Relaxed structures from a DFT study of a vacancy of C in C (Fd-3m)

They can include metastable forms and reference structures, such as a clean host or a free molecule. Learned potentials proposed many of the starting structures, and made any amorphous part.

A periodic cell (C215, charge +1, net moment 1 μB), relaxed in HSE06:
215
Lattice="0 0 10.6793 0 -10.6793 0 10.6793 0 0" pbc="T T T"
C 0.445 -10.236 0.445
C 7.567 -10.232 0.446
C 2.225 -8.455 0.444
C 5.786 -8.452 0.446
C 9.345 -8.455 0.445
C 0.444 -6.676 0.446
C 4.004 -6.672 0.443
C 7.564 -6.674 0.444
C 5.783 -4.893 0.442
C 9.341 -4.897 0.447
C 3.998 -3.113 0.445
C 7.563 -3.115 0.443
C 2.223 -1.341 0.449
C 9.343 -1.336 0.446
C 4.014 -10.227 0.452
C 2.219 -4.9 0.454
C 0.428 -3.118 0.462
C 5.791 -1.326 0.45
C 3.112 -9.345 1.334
C 6.675 -9.344 1.334
C 10.235 -9.345 1.335
C 1.334 -7.566 1.335
C 4.894 -7.563 1.333
C 8.454 -7.565 1.335
C 3.115 -5.786 1.337
C 6.674 -5.784 1.333
C 10.233 -5.785 1.336
C 1.331 -4.006 1.34
C 4.893 -4.004 1.332
C 8.453 -4.006 1.335
C 3.113 -2.225 1.336
C 6.674 -2.228 1.333
C 10.228 -2.225 1.342
C 1.335 -0.445 1.335
C 4.895 -0.445 1.335
C 8.454 -0.445 1.335
C 2.225 -10.235 2.225
C 5.787 -10.232 2.226
C 9.345 -10.234 2.225
C 0.445 -8.455 2.225
C 4.006 -8.454 2.224
C 7.565 -8.454 2.225
C 2.224 -6.676 2.226
C 5.785 -6.674 2.223
C 9.344 -6.675 2.225
C 0.443 -4.897 2.228
C 4.004 -4.895 2.224
C 7.564 -4.895 2.224
C 2.224 -3.116 2.227
C 5.784 -3.115 2.223
C 9.341 -3.116 2.228
C 0.444 -1.336 2.226
C 4.004 -1.335 2.225
C 7.565 -1.334 2.224
C 1.335 -9.344 3.115
C 4.895 -9.344 3.114
C 8.455 -9.344 3.114
C 3.115 -7.566 3.114
C 6.675 -7.565 3.114
C 10.235 -7.565 3.115
C 1.335 -5.785 3.116
C 4.896 -5.785 3.112
C 8.455 -5.785 3.114
C 3.115 -4.005 3.114
C 6.676 -4.006 3.112
C 10.234 -4.006 3.117
C 1.335 -2.225 3.116
C 4.896 -2.225 3.113
C 8.455 -2.226 3.114
C 3.115 -0.445 3.114
C 6.675 -0.445 3.114
C 10.235 -0.445 3.115
C 0.444 -10.232 4.003
C 4.006 -10.235 4.004
C 7.565 -10.234 4.004
C 2.224 -8.454 4.005
C 5.786 -8.455 4.004
C 9.345 -8.454 4.004
C 0.445 -6.674 4.006
C 4.006 -6.676 4.003
C 7.566 -6.675 4.004
C 2.226 -4.895 4.005
C 5.787 -4.897 4
C 9.346 -4.895 4.005
C 0.447 -3.115 4.006
C 4.007 -3.116 4.002
C 7.568 -3.116 4.001
C 2.226 -1.335 4.004
C 5.786 -1.336 4.003
C 9.345 -1.334 4.004
C 3.118 -9.345 4.895
C 6.675 -9.345 4.894
C 10.235 -9.344 4.895
C 1.336 -7.563 4.895
C 4.896 -7.566 4.894
C 8.455 -7.565 4.894
C 3.116 -5.786 4.892
C 6.676 -5.785 4.893
C 10.236 -5.784 4.896
C 1.337 -4.004 4.897
C 4.899 -4.006 4.889
C 8.457 -4.006 4.893
C 3.117 -2.225 4.893
C 6.682 -2.225 4.887
C 10.236 -2.228 4.896
C 1.336 -0.445 4.894
C 4.896 -0.445 4.894
C 8.455 -0.445 4.894
C 2.217 -10.227 5.777
C 5.785 -10.236 5.784
C 9.343 -10.232 5.783
C 0.444 -8.452 5.783
C 4.005 -8.455 5.785
C 7.565 -8.455 5.784
C 2.227 -6.672 5.786
C 5.787 -6.676 5.783
C 9.346 -6.674 5.784
C 0.448 -4.893 5.787
C 4.012 -4.9 5.775
C 7.569 -4.897 5.782
C 2.233 -3.113 5.784
C 5.802 -3.118 5.767
C 9.346 -3.115 5.785
C 0.44 -1.326 5.779
C 4.008 -1.341 5.78
C 7.567 -1.336 5.783
C 1.336 -9.343 6.675
C 4.895 -9.347 6.674
C 8.455 -9.344 6.674
C 3.116 -7.563 6.675
C 6.676 -7.566 6.673
C 10.236 -7.563 6.675
C 1.339 -5.779 6.677
C 4.897 -5.785 6.672
C 8.457 -5.785 6.674
C 3.119 -3.993 6.679
C 6.68 -4.006 6.67
C 10.237 -4.004 6.676
C 1.352 -2.236 6.691
C 4.905 -2.228 6.665
C 8.456 -2.225 6.674
C 3.125 -0.461 6.687
C 6.675 -0.445 6.674
C 10.234 -0.445 6.675
C 4.098 -3.173 7.471
C 2.149 -1.255 7.487
C 0.438 -10.227 7.555
C 4.002 -10.234 7.567
C 7.565 -10.235 7.563
C 2.226 -8.453 7.564
C 5.784 -8.455 7.564
C 9.345 -8.454 7.563
C 0.447 -6.672 7.565
C 4.005 -6.673 7.564
C 7.567 -6.676 7.563
C 2.232 -4.885 7.571
C 5.794 -4.9 7.558
C 9.346 -4.895 7.565
C 0.445 -3.113 7.572
C 7.567 -3.116 7.563
C 5.789 -1.341 7.562
C 9.344 -1.335 7.565
C 4.89 -3.993 8.45
C 4.882 -0.461 8.444
C 3.115 -9.345 8.454
C 6.675 -9.345 8.451
C 10.235 -9.345 8.457
C 1.336 -7.563 8.455
C 4.895 -7.563 8.453
C 8.455 -7.566 8.454
C 3.115 -5.78 8.454
C 6.677 -5.786 8.453
C 10.233 -5.786 8.455
C 1.34 -3.993 8.458
C 8.455 -4.005 8.454
C 6.676 -2.225 8.452
C 10.234 -2.225 8.456
C 1.348 -0.461 8.464
C 8.455 -0.445 8.454
C 2.228 -10.234 9.341
C 9.344 -10.235 9.345
C 0.446 -8.455 9.344
C 4.005 -8.453 9.344
C 7.565 -8.454 9.345
C 2.225 -6.673 9.344
C 5.783 -6.672 9.343
C 9.343 -6.676 9.345
C 3.999 -4.885 9.337
C 7.564 -4.895 9.343
C 5.785 -3.113 9.337
C 9.342 -3.116 9.345
C 0.441 -1.341 9.347
C 7.566 -1.335 9.343
C 5.792 -10.227 9.353
C 0.436 -4.9 9.35
C 2.133 -3.173 9.437
C 4.082 -1.255 9.421
C 1.336 -9.347 10.234
C 4.895 -9.343 10.233
C 8.455 -9.344 10.234
C 3.115 -7.563 10.234
C 6.674 -7.563 10.233
C 10.234 -7.566 10.235
C 1.333 -5.785 10.236
C 4.892 -5.779 10.231
C 8.453 -5.785 10.234
C 3.111 -3.993 10.229
C 6.673 -4.004 10.232
C 10.229 -4.006 10.238
C 1.326 -2.228 10.243
C 4.878 -2.236 10.217
C 8.454 -2.225 10.234
C 3.106 -0.461 10.221
C 6.676 -0.445 10.233
C 10.234 -0.445 10.234

A periodic cell (C215, charge +2), relaxed in HSE06:
215
Lattice="0 0 10.6793 0 -10.6793 0 10.6793 0 0" pbc="T T T"
C 0.445 -10.234 0.445
C 4.008 -10.239 0.442
C 7.565 -10.234 0.444
C 2.238 -8.466 0.434
C 5.789 -8.457 0.442
C 9.346 -8.453 0.446
C 0.45 -6.67 0.442
C 4.016 -6.688 0.434
C 7.565 -6.674 0.445
C 2.22 -4.899 0.442
C 5.784 -4.895 0.445
C 9.333 -4.881 0.434
C 0.432 -3.104 0.434
C 4.004 -3.116 0.446
C 7.561 -3.112 0.442
C 2.225 -1.336 0.445
C 5.784 -1.335 0.444
C 9.342 -1.331 0.442
C 3.116 -9.347 1.333
C 6.676 -9.345 1.334
C 10.235 -9.343 1.335
C 1.329 -7.552 1.347
C 4.898 -7.566 1.333
C 8.456 -7.564 1.335
C 3.102 -5.778 1.347
C 6.675 -5.785 1.334
C 10.247 -5.791 1.347
C 1.341 -4.017 1.347
C 4.893 -4.005 1.335
C 8.452 -4.003 1.333
C 3.114 -2.227 1.335
C 6.673 -2.224 1.334
C 10.233 -2.222 1.333
C 1.335 -0.445 1.334
C 4.895 -0.446 1.334
C 8.454 -0.444 1.334
C 2.317 -6.767 2.132
C 0.353 -4.802 2.132
C 2.225 -10.236 2.224
C 5.786 -10.235 2.222
C 9.345 -10.234 2.225
C 0.45 -8.457 2.229
C 4.016 -8.466 2.211
C 7.565 -8.454 2.225
C 5.787 -6.675 2.224
C 9.342 -6.67 2.229
C 4.007 -4.899 2.229
C 7.563 -4.894 2.224
C 2.22 -3.113 2.229
C 5.784 -3.116 2.225
C 9.333 -3.104 2.211
C 0.445 -1.333 2.224
C 4.004 -1.336 2.225
C 7.564 -1.334 2.222
C 1.335 -9.346 3.114
C 4.896 -9.345 3.117
C 8.454 -9.345 3.112
C 3.102 -7.552 3.121
C 6.675 -7.565 3.114
C 10.247 -7.552 3.108
C 4.896 -5.785 3.114
C 8.453 -5.785 3.114
C 3.102 -4.017 3.108
C 6.675 -4.004 3.114
C 10.247 -4.017 3.121
C 1.335 -2.224 3.114
C 4.896 -2.224 3.112
C 8.454 -2.224 3.117
C 3.115 -0.445 3.114
C 6.675 -0.445 3.114
C 10.234 -0.445 3.114
C 0.445 -10.236 4.005
C 4.004 -10.234 4.004
C 7.564 -10.235 4.007
C 2.22 -8.457 4
C 5.784 -8.454 4.004
C 9.333 -8.466 4.018
C 4.007 -6.67 4
C 7.563 -6.675 4.005
C 5.787 -4.894 4.005
C 9.342 -4.899 4
C 0.45 -3.113 4
C 4.016 -3.104 4.018
C 7.565 -3.116 4.004
C 2.225 -1.333 4.005
C 5.786 -1.334 4.007
C 9.345 -1.336 4.004
C 0.353 -6.767 4.097
C 2.317 -4.802 4.097
C 3.114 -9.343 4.894
C 6.673 -9.345 4.895
C 10.233 -9.347 4.896
C 1.341 -7.552 4.882
C 4.893 -7.564 4.894
C 8.452 -7.566 4.896
C 3.102 -5.791 4.882
C 6.675 -5.785 4.895
C 10.247 -5.778 4.882
C 1.329 -4.017 4.882
C 4.898 -4.003 4.896
C 8.457 -4.005 4.894
C 3.116 -2.222 4.896
C 6.676 -2.224 4.895
C 10.235 -2.227 4.894
C 1.335 -0.445 4.895
C 4.895 -0.444 4.895
C 8.454 -0.446 4.895
C 2.225 -10.234 5.784
C 5.784 -10.234 5.785
C 9.342 -10.239 5.787
C 0.432 -8.466 5.795
C 4.004 -8.453 5.783
C 7.561 -8.457 5.787
C 2.22 -6.67 5.787
C 5.784 -6.674 5.784
C 9.333 -6.688 5.795
C 0.45 -4.899 5.787
C 4.016 -4.881 5.795
C 7.565 -4.895 5.784
C 2.239 -3.104 5.795
C 5.789 -3.112 5.787
C 9.346 -3.116 5.783
C 0.445 -1.336 5.784
C 4.008 -1.331 5.787
C 7.565 -1.335 5.785
C 1.338 -9.345 6.675
C 4.894 -9.344 6.674
C 8.454 -9.345 6.675
C 3.114 -7.564 6.672
C 6.673 -7.565 6.675
C 10.233 -7.566 6.677
C 1.335 -5.785 6.676
C 4.896 -5.787 6.675
C 8.454 -5.782 6.675
C 3.116 -4.003 6.677
C 6.676 -4.004 6.675
C 10.235 -4.005 6.672
C 1.332 -2.224 6.675
C 4.896 -2.224 6.675
C 8.455 -2.225 6.674
C 3.115 -0.444 6.675
C 6.675 -0.445 6.674
C 10.234 -0.446 6.675
C 0.443 -10.235 7.565
C 4.006 -10.234 7.564
C 7.564 -10.235 7.565
C 2.225 -8.454 7.564
C 5.784 -8.455 7.564
C 9.342 -8.457 7.568
C 0.445 -6.675 7.566
C 4.004 -6.674 7.564
C 7.564 -6.677 7.565
C 2.225 -4.894 7.566
C 5.786 -4.893 7.565
C 9.345 -4.895 7.564
C 0.445 -3.116 7.564
C 4.008 -3.112 7.568
C 7.565 -3.114 7.564
C 2.227 -1.334 7.565
C 5.786 -1.334 7.565
C 9.344 -1.335 7.564
C 3.115 -9.345 8.453
C 6.675 -9.345 8.454
C 10.234 -9.345 8.455
C 1.335 -7.565 8.454
C 4.895 -7.565 8.453
C 8.454 -7.565 8.455
C 3.115 -5.785 8.454
C 6.675 -5.785 8.454
C 10.234 -5.785 8.454
C 1.335 -4.004 8.454
C 4.895 -4.004 8.455
C 8.454 -4.004 8.453
C 3.115 -2.224 8.455
C 6.675 -2.225 8.454
C 10.234 -2.224 8.453
C 1.335 -0.445 8.454
C 4.895 -0.445 8.454
C 8.454 -0.445 8.454
C 2.227 -10.235 9.343
C 5.786 -10.235 9.343
C 9.344 -10.234 9.344
C 0.445 -8.454 9.345
C 4.008 -8.457 9.34
C 7.565 -8.455 9.344
C 2.225 -6.675 9.342
C 5.786 -6.677 9.343
C 9.345 -6.674 9.345
C 0.445 -4.894 9.342
C 4.004 -4.895 9.345
C 7.564 -4.893 9.343
C 2.225 -3.116 9.345
C 5.784 -3.114 9.344
C 9.342 -3.112 9.34
C 0.443 -1.334 9.343
C 4.006 -1.335 9.344
C 7.564 -1.334 9.343
C 1.332 -9.345 10.233
C 4.896 -9.345 10.233
C 8.455 -9.344 10.234
C 3.116 -7.566 10.231
C 6.676 -7.565 10.233
C 10.235 -7.564 10.236
C 1.335 -5.785 10.233
C 4.896 -5.782 10.233
C 8.454 -5.787 10.233
C 3.114 -4.005 10.236
C 6.673 -4.004 10.233
C 10.233 -4.003 10.231
C 1.338 -2.224 10.233
C 4.894 -2.225 10.234
C 8.454 -2.224 10.233
C 3.115 -0.446 10.233
C 6.675 -0.445 10.234
C 10.234 -0.444 10.233

A periodic cell (C215, charge -1, net moment 3 μB), relaxed in HSE06:
215
Lattice="0 0 10.6793 0 -10.6793 0 10.6793 0 0" pbc="T T T"
C 0.445 -10.234 0.445
C 4.011 -10.228 0.438
C 2.229 -8.454 0.445
C 9.34 -8.454 0.445
C 0.445 -6.675 0.445
C 7.559 -6.68 0.438
C 2.222 -4.892 0.446
C 5.785 -4.899 0.445
C 9.347 -4.892 0.444
C 0.445 -3.115 0.445
C 4.005 -3.115 0.445
C 7.564 -3.115 0.445
C 2.222 -1.338 0.444
C 5.785 -1.331 0.445
C 9.347 -1.338 0.446
C 7.559 -10.228 0.452
C 4.011 -6.68 0.452
C 3.121 -9.341 1.332
C 10.233 -9.344 1.334
C 1.336 -7.565 1.334
C 8.448 -7.568 1.332
C 3.108 -5.778 1.333
C 6.671 -5.791 1.332
C 10.234 -5.785 1.334
C 1.333 -4.003 1.334
C 4.895 -4.005 1.334
C 8.454 -4.005 1.334
C 3.115 -2.224 1.334
C 6.674 -2.224 1.334
C 10.236 -2.226 1.334
C 8.461 -0.451 1.333
C 1.335 -0.445 1.334
C 4.898 -0.439 1.332
C 6.735 -9.405 1.395
C 4.834 -7.504 1.395
C 2.228 -10.232 2.222
C 5.792 -10.228 2.219
C 9.345 -10.235 2.225
C 0.445 -8.454 2.224
C 7.559 -8.462 2.219
C 4.011 -8.447 2.219
C 2.224 -6.674 2.225
C 5.777 -6.68 2.219
C 9.341 -6.677 2.222
C 0.444 -4.895 2.225
C 4.004 -4.894 2.225
C 7.562 -4.898 2.222
C 2.225 -3.114 2.225
C 5.785 -3.115 2.224
C 9.344 -3.115 2.225
C 0.446 -1.335 2.225
C 4.007 -1.331 2.222
C 7.565 -1.336 2.225
C 1.335 -9.344 3.114
C 4.898 -9.341 3.108
C 8.461 -9.342 3.121
C 3.108 -7.567 3.121
C 6.671 -7.568 3.108
C 10.234 -7.565 3.114
C 1.334 -5.785 3.115
C 4.897 -5.778 3.121
C 8.453 -5.786 3.113
C 3.115 -4.004 3.115
C 6.674 -4.005 3.114
C 10.234 -4.005 3.114
C 1.335 -2.224 3.114
C 4.895 -2.224 3.114
C 8.454 -2.226 3.115
C 6.672 -0.451 3.121
C 3.117 -0.443 3.113
C 10.235 -0.445 3.115
C 0.446 -10.234 4.004
C 4.007 -10.232 4.001
C 7.565 -10.235 4.006
C 2.222 -8.453 4.008
C 5.785 -8.454 4.001
C 9.347 -8.455 4.008
C 0.444 -6.675 4.004
C 4.004 -6.674 4.006
C 7.562 -6.677 4.001
C 2.225 -4.895 4.005
C 5.784 -4.892 4.008
C 9.343 -4.896 4.004
C 0.445 -3.115 4.004
C 4.005 -3.114 4.004
C 7.564 -3.115 4.004
C 2.226 -1.334 4.004
C 5.786 -1.338 4.008
C 9.344 -1.335 4.005
C 3.115 -9.344 4.894
C 6.674 -9.344 4.894
C 10.236 -9.344 4.896
C 1.333 -7.565 4.896
C 4.895 -7.565 4.894
C 8.454 -7.565 4.894
C 3.115 -5.785 4.895
C 6.674 -5.785 4.894
C 10.234 -5.785 4.894
C 1.335 -4.005 4.894
C 4.895 -4.003 4.896
C 8.454 -4.005 4.894
C 3.115 -2.224 4.894
C 6.674 -2.226 4.896
C 10.234 -2.225 4.894
C 1.335 -0.445 4.894
C 4.895 -0.445 4.894
C 8.454 -0.445 4.895
C 2.225 -10.234 5.784
C 5.785 -10.234 5.785
C 9.344 -10.234 5.785
C 0.445 -8.454 5.785
C 4.005 -8.454 5.785
C 7.564 -8.454 5.785
C 2.225 -6.675 5.785
C 5.785 -6.675 5.785
C 9.344 -6.675 5.784
C 0.445 -4.895 5.784
C 4.005 -4.895 5.785
C 7.564 -4.895 5.784
C 2.225 -3.115 5.784
C 5.785 -3.115 5.784
C 9.344 -3.115 5.784
C 0.445 -1.335 5.784
C 4.005 -1.335 5.784
C 7.564 -1.335 5.785
C 1.333 -9.344 6.673
C 4.895 -9.344 6.675
C 8.454 -9.344 6.675
C 3.115 -7.565 6.675
C 6.674 -7.565 6.675
C 10.236 -7.565 6.673
C 1.335 -5.785 6.675
C 4.895 -5.785 6.675
C 8.454 -5.785 6.674
C 3.115 -4.005 6.675
C 6.674 -4.003 6.673
C 10.234 -4.005 6.675
C 1.335 -2.225 6.675
C 4.895 -2.226 6.673
C 8.454 -2.224 6.675
C 3.115 -0.445 6.674
C 6.674 -0.445 6.675
C 10.234 -0.445 6.675
C 0.444 -10.234 7.565
C 4.004 -10.235 7.563
C 7.562 -10.232 7.568
C 2.222 -8.455 7.561
C 5.785 -8.454 7.568
C 9.347 -8.453 7.561
C 0.446 -6.675 7.565
C 4.007 -6.677 7.568
C 7.565 -6.674 7.563
C 2.226 -4.896 7.565
C 5.786 -4.892 7.561
C 9.344 -4.895 7.564
C 0.445 -3.115 7.565
C 4.005 -3.115 7.565
C 7.564 -3.114 7.565
C 2.225 -1.335 7.564
C 5.784 -1.338 7.561
C 9.343 -1.334 7.565
C 3.108 -9.342 8.448
C 8.461 -7.567 8.448
C 6.672 -5.778 8.448
C 4.897 -0.451 8.448
C 6.671 -9.341 8.461
C 10.234 -9.344 8.455
C 1.335 -7.565 8.455
C 4.898 -7.568 8.461
C 3.117 -5.786 8.456
C 10.235 -5.785 8.454
C 1.335 -4.005 8.455
C 4.895 -4.005 8.455
C 8.454 -4.004 8.454
C 3.115 -2.226 8.454
C 6.674 -2.224 8.455
C 10.234 -2.224 8.455
C 1.334 -0.445 8.454
C 8.453 -0.443 8.456
C 2.224 -10.235 9.344
C 9.341 -10.232 9.347
C 0.445 -8.454 9.345
C 2.228 -6.677 9.347
C 9.345 -6.674 9.344
C 0.446 -4.895 9.344
C 4.007 -4.898 9.347
C 7.565 -4.894 9.344
C 2.225 -3.115 9.344
C 5.785 -3.115 9.345
C 9.344 -3.114 9.344
C 0.444 -1.335 9.344
C 4.004 -1.336 9.344
C 7.562 -1.331 9.347
C 5.777 -10.228 9.35
C 4.011 -8.462 9.35
C 7.559 -8.447 9.35
C 5.792 -6.68 9.35
C 4.834 -9.405 10.174
C 1.336 -9.344 10.235
C 8.448 -9.341 10.237
C 3.121 -7.568 10.237
C 10.234 -7.565 10.235
C 6.735 -7.504 10.174
C 1.335 -5.785 10.235
C 4.898 -5.791 10.237
C 8.461 -5.778 10.236
C 3.115 -4.005 10.235
C 6.674 -4.005 10.235
C 10.236 -4.003 10.235
C 1.333 -2.226 10.235
C 4.895 -2.224 10.235
C 8.454 -2.224 10.235
C 3.108 -0.451 10.236
C 6.671 -0.439 10.237
C 10.234 -0.445 10.235

A periodic cell (C215, charge +2), relaxed in HSE06:
215
Lattice="0 0 10.6793 0 -10.6793 0 10.6793 0 0" pbc="T T T"
C 0.447 -10.236 0.443
C 7.569 -10.231 0.447
C 2.226 -8.455 0.444
C 5.788 -8.45 0.447
C 9.345 -8.455 0.445
C 0.443 -6.679 0.447
C 4.005 -6.674 0.444
C 7.565 -6.674 0.445
C 5.784 -4.893 0.443
C 9.341 -4.898 0.447
C 4.001 -3.11 0.447
C 7.564 -3.114 0.444
C 2.23 -1.34 0.447
C 9.346 -1.335 0.444
C 4.019 -10.223 0.455
C 2.212 -4.906 0.455
C 0.434 -3.128 0.455
C 5.796 -1.321 0.455
C 3.113 -9.344 1.335
C 6.676 -9.343 1.335
C 10.235 -9.345 1.334
C 1.335 -7.566 1.335
C 4.896 -7.563 1.335
C 8.455 -7.564 1.334
C 3.118 -5.785 1.335
C 6.675 -5.784 1.334
C 10.234 -5.786 1.335
C 1.334 -4.006 1.337
C 4.895 -4.004 1.332
C 8.454 -4.005 1.335
C 3.115 -2.225 1.335
C 6.676 -2.227 1.335
C 10.234 -2.222 1.335
C 1.336 -0.446 1.332
C 4.897 -0.443 1.337
C 8.456 -0.444 1.335
C 2.226 -10.235 2.224
C 5.788 -10.231 2.228
C 9.345 -10.233 2.224
C 0.445 -8.455 2.224
C 4.007 -8.453 2.225
C 7.566 -8.453 2.225
C 2.223 -6.675 2.225
C 5.786 -6.674 2.224
C 9.344 -6.675 2.225
C 0.443 -4.898 2.228
C 4.005 -4.894 2.224
C 7.565 -4.895 2.224
C 2.225 -3.115 2.226
C 5.785 -3.114 2.224
C 9.344 -3.117 2.225
C 0.446 -1.335 2.224
C 4.006 -1.334 2.226
C 7.566 -1.333 2.225
C 1.335 -9.344 3.113
C 4.896 -9.344 3.115
C 8.455 -9.344 3.114
C 3.115 -7.564 3.114
C 6.675 -7.564 3.114
C 10.235 -7.564 3.114
C 1.335 -5.785 3.115
C 4.896 -5.785 3.113
C 8.455 -5.785 3.114
C 3.115 -4.005 3.114
C 6.676 -4.005 3.113
C 10.234 -4.005 3.115
C 1.335 -2.225 3.114
C 4.896 -2.225 3.114
C 8.455 -2.225 3.114
C 3.115 -0.444 3.114
C 6.676 -0.444 3.115
C 10.234 -0.444 3.113
C 0.443 -10.231 4
C 4.005 -10.235 4.005
C 7.565 -10.233 4.004
C 2.223 -8.453 4.003
C 5.786 -8.455 4.004
C 9.344 -8.453 4.003
C 0.445 -6.674 4.004
C 4.007 -6.676 4.003
C 7.566 -6.675 4.003
C 2.226 -4.894 4.005
C 5.788 -4.898 4
C 9.345 -4.895 4.004
C 0.446 -3.114 4.005
C 4.006 -3.115 4.002
C 7.566 -3.117 4.003
C 2.225 -1.334 4.002
C 5.785 -1.335 4.005
C 9.344 -1.333 4.003
C 3.118 -9.344 4.893
C 6.675 -9.345 4.894
C 10.234 -9.343 4.893
C 1.335 -7.563 4.893
C 4.896 -7.566 4.893
C 8.455 -7.564 4.894
C 3.113 -5.785 4.893
C 6.676 -5.786 4.893
C 10.235 -5.784 4.894
C 1.336 -4.004 4.896
C 4.897 -4.006 4.891
C 8.456 -4.005 4.893
C 3.115 -2.225 4.893
C 6.676 -2.222 4.893
C 10.234 -2.227 4.893
C 1.334 -0.443 4.891
C 4.895 -0.446 4.896
C 8.454 -0.444 4.893
C 2.212 -10.223 5.773
C 5.784 -10.236 5.785
C 9.341 -10.231 5.781
C 0.443 -8.45 5.781
C 4.005 -8.455 5.785
C 7.565 -8.455 5.783
C 2.226 -6.674 5.785
C 5.788 -6.679 5.781
C 9.345 -6.674 5.783
C 0.447 -4.893 5.785
C 4.019 -4.906 5.773
C 7.569 -4.898 5.781
C 2.23 -3.11 5.782
C 5.796 -3.128 5.773
C 9.346 -3.114 5.785
C 0.434 -1.321 5.773
C 4.001 -1.34 5.782
C 7.564 -1.335 5.785
C 1.334 -9.341 6.672
C 4.895 -9.346 6.675
C 8.454 -9.344 6.673
C 3.115 -7.564 6.673
C 6.676 -7.566 6.673
C 10.234 -7.563 6.673
C 1.336 -5.783 6.675
C 4.897 -5.788 6.672
C 8.456 -5.785 6.673
C 3.109 -3.992 6.686
C 6.678 -4.006 6.672
C 10.237 -4.004 6.675
C 1.348 -2.231 6.686
C 4.883 -2.218 6.686
C 8.455 -2.225 6.673
C 3.122 -0.457 6.686
C 6.673 -0.446 6.675
C 10.232 -0.443 6.672
C 4.098 -3.207 7.471
C 2.133 -1.242 7.472
C 0.434 -10.223 7.55
C 4.001 -10.232 7.569
C 7.564 -10.235 7.564
C 2.225 -8.452 7.563
C 5.785 -8.455 7.564
C 9.344 -8.453 7.562
C 0.446 -6.674 7.564
C 4.006 -6.676 7.563
C 7.566 -6.675 7.562
C 2.23 -4.897 7.569
C 5.796 -4.906 7.55
C 9.346 -4.894 7.564
C 0.443 -3.11 7.569
C 7.567 -3.115 7.563
C 5.787 -1.34 7.569
C 9.343 -1.334 7.563
C 1.348 -3.992 8.447
C 4.883 -0.457 8.447
C 3.115 -9.343 8.454
C 6.676 -9.344 8.451
C 10.234 -9.344 8.456
C 1.335 -7.564 8.454
C 4.896 -7.564 8.454
C 8.455 -7.564 8.454
C 3.115 -5.786 8.454
C 6.676 -5.785 8.456
C 10.234 -5.785 8.451
C 4.883 -3.992 8.46
C 8.455 -4.005 8.454
C 6.676 -2.225 8.454
C 10.234 -2.225 8.454
C 1.348 -0.457 8.46
C 8.455 -0.444 8.454
C 2.23 -10.232 9.339
C 9.346 -10.235 9.343
C 0.446 -8.455 9.343
C 4.006 -8.452 9.344
C 7.566 -8.453 9.346
C 2.225 -6.676 9.344
C 5.784 -6.674 9.343
C 9.344 -6.676 9.346
C 4.001 -4.897 9.339
C 7.564 -4.894 9.343
C 5.787 -3.11 9.339
C 9.343 -3.115 9.344
C 0.443 -1.34 9.339
C 7.567 -1.334 9.344
C 5.796 -10.223 9.357
C 0.434 -4.906 9.357
C 2.133 -3.207 9.436
C 4.098 -1.242 9.436
C 1.336 -9.346 10.233
C 4.897 -9.341 10.235
C 8.456 -9.344 10.234
C 3.115 -7.564 10.234
C 6.676 -7.563 10.234
C 10.234 -7.566 10.234
C 1.334 -5.788 10.235
C 4.895 -5.783 10.233
C 8.454 -5.785 10.234
C 3.122 -3.992 10.221
C 6.673 -4.004 10.233
C 10.232 -4.006 10.235
C 1.348 -2.218 10.221
C 4.883 -2.231 10.221
C 8.455 -2.225 10.234
C 3.109 -0.457 10.221
C 6.678 -0.443 10.235
C 10.237 -0.446 10.233
